Relaxed point defects in Zn3Al2Te6 (C2)

Each is one defect in a periodic cell, named by the atoms that it adds and removes. Nearby atoms may have rearranged, and its site needn't be the most stable one. Unless it was free, the lattice is the bulk crystal's, which may come from another functional.

Te in place of one Zn atom (Al10Te31Zn14, charge +2), relaxed in r2SCAN:
55
Lattice="-6.8122 9.0524 -0.0431 3.9369 9.0524 8.0834 9.6874 3.0175 -7.9972" pbc="T T T"
Te 4.823 10.513 -7.416
Al 6.926 5.91 -6.766
Te 9.109 4.418 -6.366
Zn 4.201 8.836 -5.498
Te 6.274 7.382 -4.655
Te 6.256 13.467 -4.674
Zn 1.42 6.089 -4.026
Zn 8.266 9.137 -3.958
Te 1.449 12.018 -4.045
Te 3.441 4.399 -3.338
Te 10.263 7.409 -3.299
Te 3.79 10.285 -3.238
Zn 5.46 5.928 -2.595
Zn 5.565 17.946 -2.596
Zn -1.324 8.862 -2.537
Zn 5.721 12.031 -2.526
Te 0.68 7.353 -1.863
Te 7.544 10.353 -1.759
Te 7.499 16.375 -1.847
Te 0.605 13.447 -1.653
Al 2.727 2.852 -1.281
Al 9.579 11.898 -1.273
Al 2.775 14.946 -1.275
Al 2.71 8.839 -1.234
Te -1.94 4.526 -0.65
Te 4.883 7.52 -0.572
Te -1.948 10.531 -0.606
Te 11.707 10.513 -0.552
Te 4.871 13.545 -0.554
Te 1.962 4.53 0.618
Te 1.909 10.521 0.618
Te 8.762 13.544 0.641
Te 1.916 16.547 0.621
Al -2.715 8.857 1.302
Al 4.037 11.897 1.35
Al 4.087 17.886 1.261
Al 4.1 5.884 1.364
Te -0.66 13.413 1.818
Te -0.689 7.331 1.859
Te 6.039 10.342 1.914
Te 6.118 16.404 1.905
Zn 1.251 8.905 2.617
Zn -5.444 11.996 2.587
Zn 7.917 12.002 2.599
Zn 1.284 14.948 2.64
Te 3.028 19.321 3.276
Te 3.333 7.431 3.387
Te 3.341 13.465 3.386
Zn -1.395 12.113 3.994
Zn 5.344 9.084 4.105
Te 0.604 10.439 4.69
Te 0.563 16.464 4.704
Zn 2.654 11.949 5.452
Te 4.599 10.402 6.269
Al -0.174 14.899 6.729

Te in place of one Zn atom (Al10Te31Zn14, charge +1, atomic moments summing to 0.6 μB), relaxed in r2SCAN:
55
Lattice="-6.8122 9.0524 -0.0431 3.9369 9.0524 8.0834 9.6874 3.0175 -7.9972" pbc="T T T"
Te 4.813 10.504 -7.403
Al 6.964 5.937 -6.778
Te 9.162 4.518 -6.428
Zn 4.167 8.853 -5.443
Te 6.267 7.397 -4.663
Te 6.252 13.43 -4.653
Te 1.106 12.392 -4.193
Zn 1.456 6.071 -4.017
Zn 8.262 9.122 -3.965
Te 3.506 4.395 -3.334
Te 10.286 7.42 -3.302
Te 3.595 10.321 -3.296
Zn 5.497 5.974 -2.551
Zn 5.589 11.908 -2.565
Zn 5.574 17.952 -2.583
Zn -1.313 8.789 -2.518
Te 0.701 7.297 -1.837
Te 7.53 10.35 -1.782
Te 7.474 16.354 -1.808
Te 0.638 13.534 -1.602
Al 2.761 2.852 -1.293
Al 2.708 8.858 -1.273
Al 9.573 11.877 -1.26
Al 2.812 14.951 -1.272
Te -1.961 4.553 -0.684
Te 4.875 7.56 -0.55
Te -1.935 10.501 -0.61
Te 4.886 13.509 -0.581
Te 11.706 10.497 -0.527
Te 2.005 4.528 0.617
Te 1.907 10.524 0.615
Te 1.945 16.531 0.624
Te 8.813 13.509 0.686
Al -2.723 8.848 1.303
Al 4.037 11.897 1.337
Al 4.113 17.842 1.286
Al 4.124 5.899 1.365
Te -0.685 7.329 1.858
Te 6.057 10.366 1.895
Te -0.678 13.394 1.871
Te 6.148 16.35 1.892
Zn 1.254 8.91 2.611
Zn 8.008 11.92 2.642
Zn -5.393 12.009 2.592
Zn 1.284 14.94 2.643
Te 3.067 19.194 3.299
Te 3.335 7.437 3.392
Te 3.355 13.463 3.381
Zn -1.416 12.094 4.033
Zn 5.355 9.104 4.068
Te 0.609 10.426 4.705
Te 0.54 16.451 4.706
Zn 2.663 11.95 5.448
Te 4.633 10.412 6.229
Al -0.207 14.902 6.723

Zn in place of one Te atom (Al10Te29Zn16, charge +4), relaxed in r2SCAN:
55
Lattice="-6.8122 9.0524 -0.0431 3.9369 9.0524 8.0834 9.6874 3.0175 -7.9972" pbc="T T T"
Te 4.719 10.546 -7.442
Al 6.878 5.845 -6.715
Te 8.929 4.31 -6.183
Zn 10.459 6.23 -5.541
Zn 4.115 8.893 -5.431
Te 6.121 7.368 -4.657
Te -0.645 10.471 -4.727
Zn 1.426 6.125 -3.998
Zn 8.198 8.773 -3.999
Zn 1.33 12.172 -4.027
Te 3.336 10.41 -3.376
Te 3.402 4.397 -3.339
Te 10.302 7.394 -3.235
Zn -1.254 8.914 -2.693
Zn 5.542 18.02 -2.584
Zn 5.452 5.865 -2.53
Zn 5.13 11.652 -2.073
Te 7.518 10.508 -1.985
Te 0.612 7.332 -1.823
Te 0.616 13.381 -1.847
Te 7.408 16.377 -1.752
Al 2.677 2.822 -1.337
Al 2.647 8.852 -1.295
Al 2.625 14.898 -1.255
Al 9.618 11.993 -1.1
Te -2.039 4.538 -0.592
Te 4.834 7.556 -0.601
Te -1.918 10.57 -0.648
Te 11.685 10.524 -0.52
Te 4.835 13.623 -0.502
Te 1.972 4.501 0.594
Al -2.606 8.47 0.602
Te 1.899 10.606 0.576
Te 1.871 16.644 0.57
Te 8.646 13.583 0.698
Al 4.082 5.915 1.324
Al 4.044 11.941 1.414
Al 4.035 17.941 1.354
Te 6.074 10.386 1.845
Te -0.693 13.394 1.763
Te -0.629 7.326 1.869
Te 6.078 16.425 1.905
Zn 1.512 9.015 2.549
Zn 1.208 15.041 2.562
Zn 8.008 11.923 2.682
Te 3.374 7.424 3.395
Te 3.295 13.573 3.363
Zn -1.13 8.704 3.982
Zn 5.384 9.161 4.036
Zn -1.09 12.638 4.136
Te 0.592 10.518 4.732
Te 0.546 16.502 4.69
Zn 2.934 12.194 5.525
Te 4.576 10.348 6.229
Al -0.235 14.93 6.689

Zn in place of one Te atom (Al10Te29Zn16, charge +3, atomic moments summing to 0.5 μB), loosely relaxed in r2SCAN:
55
Lattice="-6.8122 9.0524 -0.0431 3.9369 9.0524 8.0834 9.6874 3.0175 -7.9972" pbc="T T T"
Te 4.813 10.586 -7.365
Al 6.885 5.833 -6.729
Te 8.946 4.306 -6.174
Zn 10.496 6.209 -5.506
Zn 4.136 8.903 -5.448
Te 6.162 7.373 -4.672
Te -0.639 10.46 -4.687
Zn 8.283 8.843 -4.135
Zn 1.435 6.081 -4.007
Zn 1.341 12.165 -4.021
Te 3.343 10.404 -3.372
Te 3.429 4.391 -3.329
Te 10.327 7.411 -3.226
Zn -1.27 8.912 -2.615
Zn 5.583 18.03 -2.57
Zn 5.493 5.875 -2.547
Te 7.525 10.545 -2.148
Zn 5.155 11.656 -2.101
Te 0.638 7.324 -1.84
Te 0.64 13.38 -1.834
Te 7.474 16.435 -1.71
Al 2.683 2.811 -1.322
Al 2.664 8.848 -1.292
Al 2.646 14.909 -1.261
Al 9.588 11.971 -1.189
Te -2.002 4.466 -0.635
Te 4.85 7.545 -0.6
Te -1.95 10.555 -0.605
Te 11.67 10.541 -0.52
Te 4.845 13.611 -0.506
Te 1.986 4.495 0.618
Te 1.914 10.559 0.6
Te 1.889 16.65 0.576
Te 8.667 13.542 0.679
Al -2.642 8.801 1.198
Al 4.098 5.917 1.341
Al 4.045 11.918 1.405
Al 4.05 17.954 1.368
Te -0.562 7.231 1.738
Te 6.088 10.381 1.849
Te -0.684 13.397 1.795
Te 6.087 16.424 1.912
Zn 1.392 8.893 2.534
Zn 1.23 15.036 2.576
Zn 8.027 11.915 2.682
Te 3.386 7.434 3.397
Te 3.296 13.537 3.365
Zn -1.742 8.941 3.626
Zn 5.397 9.15 4.046
Zn -1.064 12.61 4.175
Te 0.509 10.43 4.637
Te 0.57 16.507 4.707
Zn 2.76 12.026 5.432
Te 4.569 10.346 6.22
Al -0.152 14.986 6.767

Zn in place of one Te atom (Al10Te29Zn16, charge -1, atomic moments summing to 0.5 μB), relaxed in r2SCAN:
55
Lattice="-6.8122 9.0524 -0.0431 3.9369 9.0524 8.0834 9.6874 3.0175 -7.9972" pbc="T T T"
Te 4.848 10.499 -7.412
Al 6.913 5.847 -6.714
Te 8.887 4.26 -6.166
Zn 4.141 8.906 -5.419
Te 6.215 7.41 -4.667
Te -0.605 10.392 -4.656
Te 6.16 13.503 -4.736
Zn 1.509 6.049 -3.986
Zn 8.285 9.075 -3.975
Zn 1.393 12.118 -4
Te 10.288 7.368 -3.384
Te 3.456 10.465 -3.362
Te 3.459 4.352 -3.257
Zn 5.509 5.908 -2.554
Zn 5.557 11.96 -2.636
Zn 5.526 17.952 -2.648
Zn -1.227 8.837 -2.54
Te 0.78 7.284 -1.786
Te 7.501 10.39 -1.847
Te 0.674 13.408 -1.845
Te 7.483 16.406 -1.829
Al 2.789 8.895 -1.306
Al 9.535 11.909 -1.283
Al 2.73 14.937 -1.34
Al 2.549 2.815 -1.139
Te -1.946 4.461 -0.639
Te 4.974 7.632 -0.618
Te -1.993 10.501 -0.627
Te 11.642 10.48 -0.573
Te 4.859 13.544 -0.608
Te 1.962 10.527 0.623
Te 1.962 16.545 0.634
Zn 2.301 4.406 0.741
Te 8.724 13.509 0.674
Al 4.01 5.988 1.277
Al -2.694 8.868 1.309
Al 4.095 11.912 1.339
Al 4.078 17.931 1.354
Te -0.706 13.479 1.841
Te -0.65 7.333 1.864
Te 6.136 10.392 1.909
Te 6.115 16.401 1.917
Zn 1.164 2.899 2.29
Zn 1.296 8.919 2.639
Zn 1.284 14.927 2.635
Zn 8.083 11.937 2.727
Te 3.387 7.504 3.414
Te 3.378 13.465 3.391
Zn -1.485 12.177 3.951
Zn 5.389 9.132 4.071
Te 0.534 10.473 4.675
Te 0.613 16.471 4.714
Zn 2.655 11.901 5.432
Te 4.545 10.296 6.217
Al -0.15 14.899 6.725

Al in place of one Te atom (Al11Te29Zn15, charge +1), relaxed in r2SCAN:
55
Lattice="-6.8122 9.0524 -0.0431 3.9369 9.0524 8.0834 9.6874 3.0175 -7.9972" pbc="T T T"
Te 4.814 10.509 -7.405
Al 7.005 5.903 -6.655
Te 9.025 4.368 -6.097
Zn 4.108 8.934 -5.394
Zn 4.15 15.005 -5.414
Te 6.215 13.503 -4.659
Te 6.187 7.448 -4.612
Te -0.464 10.426 -4.622
Zn 1.491 12.182 -3.959
Zn 8.188 9.048 -3.874
Te 3.499 4.26 -3.453
Te 10.267 7.49 -3.266
Te 3.475 10.448 -3.289
Zn 5.48 5.866 -2.593
Zn -1.189 8.877 -2.587
Zn 5.452 12.073 -2.574
Zn 5.551 17.983 -2.519
Te 0.703 7.23 -1.874
Te 0.653 13.442 -1.822
Te 7.497 16.405 -1.781
Te 7.427 10.546 -1.653
Al 2.793 2.851 -1.324
Al 2.666 8.836 -1.31
Al 2.653 15.007 -1.289
Al 9.6 11.995 -1.164
Te -1.905 4.481 -0.633
Te -1.939 10.476 -0.616
Te 4.782 13.648 -0.593
Te 4.864 7.558 -0.533
Te 11.687 10.539 -0.488
Te 1.781 10.477 0.55
Te 1.992 4.497 0.609
Te 1.934 16.632 0.702
Te 8.804 13.583 0.754
Al 6.422 10.587 1.021
Al 4.053 11.698 1.085
Al -2.759 8.884 1.326
Al 4.122 5.85 1.359
Al 4.141 17.933 1.413
Te -0.677 13.371 1.877
Te 6.151 16.371 1.908
Te -0.758 7.351 1.996
Zn 8.166 11.577 2.477
Zn 1.223 8.945 2.621
Zn 1.363 14.842 2.576
Te 3.433 13.31 3.249
Te 3.32 7.427 3.375
Zn 5.415 15.016 4.032
Zn -1.438 12.139 4.052
Zn 5.303 8.672 4.531
Te 0.582 10.443 4.72
Te 0.697 16.378 4.711
Zn 2.659 11.959 5.387
Te 4.628 10.429 6.236
Al -0.122 14.872 6.789

Al in place of one Te atom (Al11Te29Zn15, charge +5), relaxed in r2SCAN:
55
Lattice="-6.8122 9.0524 -0.0431 3.9369 9.0524 8.0834 9.6874 3.0175 -7.9972" pbc="T T T"
Te 4.782 10.579 -7.404
Al 6.996 5.908 -6.699
Te 8.984 4.342 -6.127
Zn 4.125 8.937 -5.48
Te 6.166 7.438 -4.669
Te -0.56 10.402 -4.591
Te 6.199 13.504 -4.642
Zn 8.262 8.953 -4.131
Zn 1.455 6.222 -4.013
Zn 1.434 12.197 -4
Te 3.422 10.468 -3.388
Te 3.415 4.442 -3.306
Te 10.305 7.471 -3.321
Zn 5.601 5.812 -2.696
Zn 5.309 12.077 -2.642
Zn -1.234 8.927 -2.454
Zn 5.574 17.947 -2.521
Te 7.511 10.576 -1.993
Te 0.714 7.321 -1.778
Te 0.67 13.365 -1.777
Te 7.491 16.39 -1.744
Al 2.715 14.91 -1.47
Al 2.614 9.028 -1.376
Al 2.772 2.866 -1.23
Al 9.677 11.998 -1.129
Te -1.918 4.531 -0.601
Te 4.72 7.429 -0.595
Te 4.868 13.639 -0.559
Te -1.921 10.569 -0.544
Te 11.758 10.584 -0.527
Al 6.99 8.651 -0.414
Te 1.945 4.558 0.639
Te 1.843 10.444 0.695
Te 8.708 13.632 0.682
Te 2.087 16.464 0.749
Al 3.449 12.338 1.157
Al -2.764 8.9 1.335
Al 4.219 18.106 1.396
Al 4.08 5.756 1.549
Te -0.716 7.358 1.847
Te -0.675 13.319 1.89
Te 6.106 16.408 1.87
Zn 1.255 2.888 2.579
Zn 1.159 8.876 2.77
Zn 8.639 12.307 2.868
Zn 1.111 14.869 2.863
Te 3.306 7.443 3.428
Te 3.331 13.52 3.447
Zn -1.49 12.138 4.091
Zn 5.216 8.705 4.656
Te 0.539 10.463 4.762
Te 0.637 16.487 4.831
Zn 2.594 11.946 5.508
Te 4.595 10.488 6.315
Al -0.163 14.891 6.852

Al in place of one Te atom (Al11Te29Zn15, charge +4, atomic moments summing to 0.4 μB), loosely relaxed in r2SCAN:
55
Lattice="-6.8122 9.0524 -0.0431 3.9369 9.0524 8.0834 9.6874 3.0175 -7.9972" pbc="T T T"
Te 4.796 10.551 -7.412
Al 6.989 5.902 -6.699
Te 8.982 4.337 -6.134
Zn 4.126 8.932 -5.461
Zn 4.128 14.953 -5.453
Te 6.182 7.436 -4.666
Te 6.203 13.497 -4.652
Te -0.55 10.397 -4.616
Zn 8.244 8.981 -4.067
Zn 1.458 6.196 -4.022
Zn 1.459 12.17 -4.005
Te 3.454 10.457 -3.359
Te 3.429 4.435 -3.31
Te 10.287 7.46 -3.321
Zn 5.604 5.852 -2.661
Zn 5.415 12.023 -2.624
Zn -1.243 8.919 -2.49
Zn 5.549 17.953 -2.533
Te 7.502 10.483 -1.918
Te 0.705 7.322 -1.802
Te 0.672 13.372 -1.81
Te 7.481 16.4 -1.773
Al 2.67 8.954 -1.361
Al 2.682 14.947 -1.429
Al 2.774 2.855 -1.248
Al 9.613 11.962 -1.178
Te -1.917 4.517 -0.611
Te 4.806 7.472 -0.594
Te -1.926 10.545 -0.562
Te 4.857 13.629 -0.583
Te 11.707 10.561 -0.526
Al 6.772 9.12 0.233
Te 1.948 4.528 0.628
Te 1.872 10.438 0.668
Te 8.716 13.611 0.671
Te 2.017 16.521 0.707
Al 3.512 12.301 1.16
Al -2.757 8.886 1.331
Al 4.165 18.036 1.377
Al 4.081 5.806 1.454
Te -0.719 7.348 1.87
Te -0.687 13.359 1.878
Te 6.115 16.41 1.873
Zn 1.176 8.885 2.737
Zn 8.602 12.271 2.847
Zn 1.174 14.905 2.75
Te 3.312 7.431 3.405
Te 3.344 13.497 3.439
Zn -1.483 12.145 4.061
Zn 5.244 8.705 4.584
Te 0.543 10.457 4.742
Te 0.647 16.456 4.787
Zn 2.598 11.927 5.497
Te 4.61 10.464 6.276
Al -0.156 14.88 6.821

Al in place of one Zn atom (Al11Te30Zn14, charge +1), relaxed in r2SCAN:
55
Lattice="-6.8122 9.0524 -0.0431 3.9369 9.0524 8.0834 9.6874 3.0175 -7.9972" pbc="T T T"
Te 4.829 10.527 -7.426
Al 6.918 5.876 -6.706
Te 8.983 4.321 -6.116
Zn 4.142 8.896 -5.479
Zn 4.178 14.948 -5.397
Te 6.217 7.434 -4.662
Te -0.59 10.45 -4.703
Te 6.24 13.462 -4.665
Zn 1.424 6.083 -4.027
Zn 8.256 9.123 -3.974
Al 1.44 12.073 -4.018
Te 3.451 4.401 -3.333
Te 10.284 7.425 -3.298
Te 3.469 10.443 -3.348
Zn 5.511 5.899 -2.61
Zn -1.263 8.898 -2.579
Zn 5.583 11.968 -2.581
Zn 5.574 17.961 -2.592
Te 0.69 7.337 -1.854
Te 0.69 13.372 -1.876
Te 7.484 10.36 -1.806
Te 7.515 16.397 -1.818
Al 2.72 2.835 -1.292
Al 2.711 8.864 -1.277
Al 9.53 11.894 -1.276
Al 2.766 14.925 -1.301
Te -1.941 4.476 -0.621
Te 4.867 7.498 -0.596
Te -1.942 10.53 -0.617
Te 11.677 10.529 -0.558
Te 4.871 13.531 -0.574
Te 1.936 4.476 0.635
Te 1.953 10.519 0.632
Te 1.944 16.548 0.624
Te 8.747 13.533 0.662
Al 4.075 5.863 1.347
Al -2.717 8.874 1.301
Al 4.101 17.923 1.299
Al 4.092 11.889 1.359
Te -0.691 13.396 1.84
Te -0.69 7.343 1.854
Te 6.126 10.353 1.913
Te 6.114 16.395 1.892
Zn 1.259 8.907 2.624
Zn 1.263 14.94 2.628
Zn 8.043 11.961 2.659
Te 3.344 7.429 3.375
Te 3.342 13.456 3.384
Zn -1.414 12.13 4.012
Zn 5.376 9.093 4.08
Te 0.594 10.439 4.698
Te 0.607 16.479 4.702
Zn 2.679 11.919 5.46
Te 4.621 10.36 6.243
Al -0.138 14.91 6.732
